Relaxed structures: Pm-3m TiIr3(100) on Fm-3m SrSe(100)

5 cells of TiIr3(100) on 4 of SrSe(100), with [02-1] along [011]; the film is strained by +2.9% and +2.9% in the plane and −2.4% along its normal. The learned potential PET-MAD placed the film on the substrate, for up to three pairs of terminations. DFT then relaxed up to 6 Å on each side of the interface, with the rest of the substrate held and the rest of the film rigid, and the same atoms of each slab alone.

The interface (45 Ir, 24 Se, 24 Sr and 15 Ti atoms), relaxed in r2SCAN+rVV10:
108
Lattice="8.8405 0 0 0 8.8405 0 0 0 40.96" pbc="T T F"
Se 0.001 0.004 6.812
Se 4.421 0.004 6.812
Se 0.001 4.425 6.812
Se 4.421 4.425 6.812
Sr 2.212 2.214 6.893
Sr 6.632 2.214 6.893
Sr 2.212 6.634 6.893
Sr 6.632 6.634 6.893
Sr 0.005 0.005 9.931
Sr 4.425 0.005 9.931
Sr 0.005 4.425 9.931
Sr 4.425 4.425 9.931
Se 2.211 2.214 9.956
Se 6.631 2.214 9.956
Se 2.211 6.634 9.956
Se 6.631 6.634 9.956
Se 0 0 13.067
Se 4.42 0 13.067
Sr 2.21 2.21 13.067
Sr 6.63 2.21 13.067
Se 0 4.42 13.067
Se 4.42 4.42 13.067
Sr 2.21 6.63 13.067
Sr 6.63 6.63 13.067
Sr 0 0 16.192
Sr 4.42 0 16.192
Se 2.21 2.21 16.192
Se 6.63 2.21 16.192
Sr 0 4.42 16.192
Sr 4.42 4.42 16.192
Se 2.21 6.63 16.192
Se 6.63 6.63 16.192
Sr 2.206 2.209 19.321
Sr 6.636 2.207 19.321
Se 0 4.413 19.313
Se 4.42 4.413 19.256
Sr 2.204 6.619 19.321
Sr 6.634 6.617 19.321
Se 0 8.833 19.256
Se 4.42 8.834 19.289
Sr 4.42 4.405 22.315
Sr 8.839 8.826 22.315
Sr 4.42 8.825 22.362
Sr 0 4.405 22.45
Se 2.214 2.203 22.555
Se 6.638 2.191 22.555
Se 2.201 6.621 22.555
Se 6.625 6.606 22.555
Ir 6.173 0.899 24.902
Ir 3.503 1.733 24.903
Ir 0.891 2.532 24.871
Ir 6.971 3.511 24.871
Ir 1.871 5.291 24.872
Ir 7.951 6.272 24.872
Ir 5.338 7.069 24.902
Ir 2.669 7.904 24.902
Ir 4.421 4.402 25.098
Ir 0.001 8.822 25.098
Ti 0 4.402 26.574
Ir 4.421 8.821 26.634
Ti 1.814 0.86 26.707
Ir 7.957 1.838 26.684
Ti 5.299 2.588 26.706
Ir 2.564 3.517 26.684
Ir 6.278 5.286 26.684
Ti 3.542 6.215 26.707
Ir 0.885 6.965 26.684
Ti 7.028 7.944 26.707
Ir 6.19 0.865 28.608
Ir 3.538 1.749 28.607
Ir 0.879 2.629 28.605
Ir 7.069 3.523 28.605
Ir 4.421 4.402 28.582
Ir 1.773 5.279 28.605
Ir 7.963 6.174 28.606
Ir 5.304 7.052 28.607
Ir 2.652 7.939 28.607
Ir 0.001 8.821 28.582
Ti 1.767 0.867 30.387
Ti 5.303 2.636 30.387
Ti 8.839 4.404 30.387
Ti 3.535 6.172 30.387
Ti 7.071 7.94 30.387
Ir 7.958 1.748 30.457
Ir 2.654 3.516 30.457
Ir 6.19 5.284 30.457
Ir 0.886 7.052 30.457
Ir 4.422 8.82 30.457
Ir 6.193 0.864 32.348
Ir 3.538 1.748 32.346
Ir 0.888 2.632 32.348
Ir 7.075 3.516 32.346
Ir 4.425 4.4 32.348
Ir 1.77 5.284 32.346
Ir 7.961 6.168 32.348
Ir 5.307 7.052 32.346
Ir 2.656 7.936 32.348
Ir 0.002 8.82 32.346
Ti 1.771 0.87 34.072
Ti 5.308 2.638 34.072
Ti 0.003 4.406 34.072
Ti 3.539 6.174 34.072
Ti 7.076 7.942 34.072
Ir 7.962 1.745 34.173
Ir 2.658 3.513 34.173
Ir 6.194 5.281 34.173
Ir 0.89 7.049 34.173
Ir 4.426 8.817 34.173

The strained slab of Pm-3m TiIr3(100) alone (45 Ir and 15 Ti atoms), relaxed in r2SCAN+rVV10:
60
Lattice="8.8405 0 0 0 8.8405 0 0 0 22.4" pbc="T T F"
Ir 6.188 0.871 6.587
Ir 3.536 1.754 6.587
Ir 0.884 2.639 6.587
Ir 7.072 3.523 6.587
Ir 4.42 4.407 6.587
Ir 1.768 5.291 6.587
Ir 7.956 6.176 6.587
Ir 5.304 7.059 6.587
Ir 2.652 7.943 6.587
Ir 0 8.827 6.587
Ti 1.768 0.873 8.308
Ir 7.957 1.755 8.326
Ti 5.304 2.64 8.308
Ir 2.652 3.523 8.326
Ti -0.001 4.409 8.308
Ir 6.189 5.291 8.326
Ti 3.535 6.177 8.308
Ir 0.884 7.059 8.326
Ti 7.072 7.945 8.308
Ir 4.42 8.827 8.326
Ir 6.188 0.871 10.245
Ir 3.535 1.754 10.245
Ir 0.883 2.639 10.245
Ir 7.072 3.522 10.245
Ir 4.42 4.407 10.245
Ir 1.767 5.29 10.245
Ir 7.956 6.175 10.245
Ir 5.303 7.059 10.245
Ir 2.652 7.943 10.245
Ir 8.84 8.827 10.245
Ti 1.765 0.873 12.03
Ti 5.301 2.642 12.03
Ti 8.838 4.41 12.03
Ti 3.533 6.178 12.03
Ti 7.069 7.946 12.03
Ir 7.956 1.754 12.099
Ir 2.652 3.522 12.099
Ir 6.188 5.29 12.099
Ir 0.884 7.058 12.099
Ir 4.42 8.826 12.099
Ir 6.191 0.869 13.99
Ir 3.537 1.753 13.989
Ir 0.887 2.637 13.99
Ir 7.073 3.522 13.989
Ir 4.423 4.405 13.99
Ir 1.769 5.29 13.989
Ir 7.959 6.174 13.99
Ir 5.305 7.058 13.989
Ir 2.655 7.942 13.99
Ir 0.001 8.826 13.989
Ti 1.77 0.876 15.714
Ti 5.306 2.644 15.714
Ti 0.002 4.412 15.714
Ti 3.538 6.18 15.714
Ti 7.074 7.948 15.714
Ir 7.96 1.751 15.816
Ir 2.656 3.519 15.816
Ir 6.192 5.287 15.816
Ir 0.888 7.055 15.816
Ir 4.424 8.823 15.816

The interface (45 Ir, 24 Se, 24 Sr and 15 Ti atoms), relaxed in r2SCAN+rVV10:
108
Lattice="8.8405 0 0 0 8.8405 0 0 0 40.96" pbc="T T F"
Se 0.001 0.004 6.778
Se 4.421 0.004 6.778
Se 0.001 4.425 6.778
Se 4.421 4.425 6.778
Sr 2.212 2.214 6.86
Sr 6.632 2.214 6.86
Sr 2.212 6.634 6.86
Sr 6.632 6.634 6.86
Sr 0.005 0.005 9.897
Sr 4.425 0.005 9.897
Se 2.211 2.214 9.923
Se 6.631 2.214 9.923
Sr 0.005 4.425 9.897
Sr 4.425 4.425 9.897
Se 2.211 6.634 9.923
Se 6.631 6.634 9.923
Se 0 0 13.033
Se 4.42 0 13.033
Sr 2.21 2.21 13.033
Sr 6.63 2.21 13.033
Se 0 4.42 13.033
Se 4.42 4.42 13.033
Sr 2.21 6.63 13.033
Sr 6.63 6.63 13.033
Sr 0 0 16.159
Sr 4.42 0 16.159
Se 2.21 2.21 16.159
Se 6.63 2.21 16.159
Sr 0 4.42 16.159
Sr 4.42 4.42 16.159
Se 2.21 6.63 16.159
Se 6.63 6.63 16.159
Se 4.416 4.415 19.24
Se 8.836 8.835 19.24
Sr 2.195 2.205 19.303
Sr 6.627 2.215 19.303
Se 8.837 4.415 19.252
Sr 2.206 6.615 19.303
Sr 6.636 6.624 19.303
Se 4.416 8.835 19.262
Sr 4.412 4.41 22.278
Sr 4.413 8.831 22.292
Sr 8.832 8.83 22.278
Sr 8.833 4.41 22.383
Se 2.179 2.154 22.554
Se 6.577 2.222 22.554
Se 2.249 6.598 22.554
Se 6.644 6.666 22.554
Ir 1.756 0.886 24.871
Ir 5.31 2.642 24.871
Ir 3.512 6.173 24.871
Ir 7.065 7.929 24.871
Ti 7.901 1.794 25.03
Ti 2.605 3.477 25.03
Ti 6.218 5.338 25.03
Ti 0.921 7.022 25.03
Ir 8.831 4.408 25.166
Ti 4.411 8.828 25.257
Ir 6.218 0.862 26.749
Ir 3.537 1.795 26.749
Ir 4.411 4.407 26.705
Ir 5.285 7.02 26.749
Ir 2.603 7.953 26.749
Ir 8.831 8.828 26.705
Ir 0.892 2.591 26.778
Ir 7.015 3.506 26.779
Ir 1.807 5.309 26.779
Ir 7.93 6.224 26.779
Ir 1.759 0.864 28.688
Ti 7.955 1.744 28.716
Ir 5.288 2.639 28.688
Ti 2.655 3.531 28.716
Ir 8.832 4.407 28.663
Ti 6.167 5.284 28.716
Ir 3.534 6.176 28.688
Ti 0.868 7.071 28.716
Ir 7.063 7.951 28.688
Ti 4.411 8.828 28.712
Ir 6.178 0.871 30.515
Ir 3.528 1.756 30.516
Ir 0.874 2.639 30.515
Ir 7.064 3.524 30.516
Ir 4.41 4.407 30.515
Ir 1.76 5.292 30.516
Ir 7.946 6.175 30.515
Ir 5.296 7.06 30.516
Ir 2.642 7.944 30.515
Ir 8.832 8.828 30.516
Ir 1.758 0.868 32.433
Ti 7.951 1.76 32.427
Ir 5.294 2.636 32.433
Ti 2.647 3.528 32.427
Ir 8.831 4.404 32.433
Ti 6.183 5.296 32.427
Ir 3.526 6.173 32.433
Ti 0.879 7.064 32.427
Ir 7.062 7.941 32.433
Ti 4.415 8.832 32.427
Ir 6.186 0.872 34.156
Ir 3.528 1.753 34.156
Ir 0.882 2.64 34.156
Ir 7.064 3.521 34.156
Ir 4.418 4.408 34.156
Ir 1.76 5.289 34.156
Ir 7.955 6.176 34.156
Ir 5.296 7.057 34.156
Ir 2.65 7.944 34.156
Ir 8.832 8.825 34.156

The strained slab of Pm-3m TiIr3(100) alone (45 Ir and 15 Ti atoms), relaxed in r2SCAN+rVV10:
60
Lattice="8.8405 0 0 0 8.8405 0 0 0 22.4" pbc="T T F"
Ir 1.76 0.871 6.633
Ir 5.296 2.639 6.633
Ir 8.832 4.407 6.633
Ir 3.528 6.176 6.633
Ir 7.064 7.944 6.633
Ti 7.946 1.76 6.731
Ti 2.642 3.528 6.731
Ti 6.178 5.296 6.731
Ti 0.874 7.064 6.731
Ti 4.41 8.832 6.731
Ir 6.179 0.873 8.416
Ir 3.527 1.757 8.416
Ir 0.875 2.641 8.416
Ir 7.063 3.525 8.416
Ir 4.411 4.409 8.416
Ir 1.759 5.293 8.416
Ir 7.947 6.177 8.416
Ir 5.295 7.061 8.416
Ir 2.643 7.945 8.416
Ir 8.831 8.829 8.416
Ir 1.759 0.873 10.337
Ir 5.295 2.641 10.337
Ir 8.832 4.409 10.337
Ir 3.527 6.177 10.337
Ir 7.063 7.945 10.337
Ti 7.947 1.758 10.372
Ti 2.643 3.526 10.372
Ti 6.179 5.294 10.372
Ti 0.875 7.062 10.372
Ti 4.411 8.83 10.372
Ir 6.178 0.873 12.175
Ir 3.528 1.757 12.176
Ir 0.874 2.641 12.175
Ir 7.064 3.525 12.176
Ir 4.41 4.409 12.175
Ir 1.76 5.293 12.176
Ir 7.946 6.177 12.175
Ir 5.296 7.061 12.176
Ir 2.642 7.945 12.175
Ir 8.832 8.83 12.176
Ir 1.758 0.87 14.093
Ti 7.951 1.762 14.087
Ir 5.294 2.638 14.093
Ti 2.647 3.53 14.087
Ir 8.831 4.406 14.093
Ti 6.183 5.298 14.087
Ir 3.526 6.174 14.093
Ti 0.879 7.066 14.087
Ir 7.062 7.942 14.093
Ti 4.415 8.834 14.087
Ir 6.186 0.874 15.816
Ir 3.528 1.755 15.816
Ir 0.882 2.642 15.816
Ir 7.064 3.523 15.816
Ir 4.418 4.41 15.816
Ir 1.76 5.291 15.816
Ir 7.954 6.178 15.816
Ir 5.296 7.059 15.816
Ir 2.65 7.946 15.816
Ir 8.832 8.827 15.816
